Lu3InS2O4 (P1)

Lu3InS2O4 was derived from Lu3ScO6 (R-3; itself a constructed crystal) by replacing Sc by In, then replacing 33.3% of the O by S in an ordered pattern.

How was it computed?
r2SCAN: meta-GGA DFT (VASP), gave the structure
HSE06: hybrid DFT (VASP), at the r2SCAN geometry

Computing times, on virtual CPUs of a shared Intel Xeon server
Method | k-points | One run
r2SCAN (VASP) | 3×3×3 | 5.5 min on 16 CPUs
HSE06 (VASP) | 2×2×2 | 21 min on 16 CPUs
One run is the wall time to compute the 20-atom cell from scratch, at fixed geometry with those k-points, plus any analysis of its bands, orbitals and charges, which differs between methods.

An atom moved by 0.9 Å as the cell relaxed, so its bonds may not be those that it was built with. The cell's proportions changed by 23% as it relaxed. The formation energy's elemental references include the S8 molecule.

Where are the atoms?
The crystal is triclinic (P1). Its primitive cell in POSCAR format:
Lu3InS2O4
1.0
5.2114 3.3721 4.5279
-4.6363 2.8804 4.1122
-0.1349 -5.4107 3.6636
O S In Lu
8 4 2 6
Direct
0.411 0.6279 0.1901
0.5421 0.4037 0.8493
0.8002 0.5475 0.4504
0.4653 0.8429 0.5754
0.8797 0.0109 0.6646
0.1004 0.946 0.3187
0.3211 0.1016 0.9695
0.1267 0.7179 0.8493
0.2112 0.3938 0.5489
0.5896 0.2235 0.3684
0.7238 0.883 0.0662
0.9627 0.332 0.0413
0.0337 0.9829 0.9669
0.5227 0.5438 0.5516
0.2689 0.452 0.9635
0.6729 0.5264 0.1186
0.9364 0.2186 0.4395
0.0028 0.737 0.5427
0.3808 0.9358 0.2594
0.548 0.0726 0.7658

What does the calculation predict?
Method | Band gap (eV) | Formation energy (eV/atom) | Volume per atom (Å³) | Harmonic-mean electron mass (m_e)
r2SCAN | 2.98 | −2.755 | 17.09 | 0.420
HSE06 | 3.65 | n/a | n/a | n/a

In r2SCAN the gap is nearly direct; the valence edge is mainly S p.

What is known of its stability?
At 0 K, the machine-learned potential MACE-MPA-0 finds no imaginary vibration at the zone centre.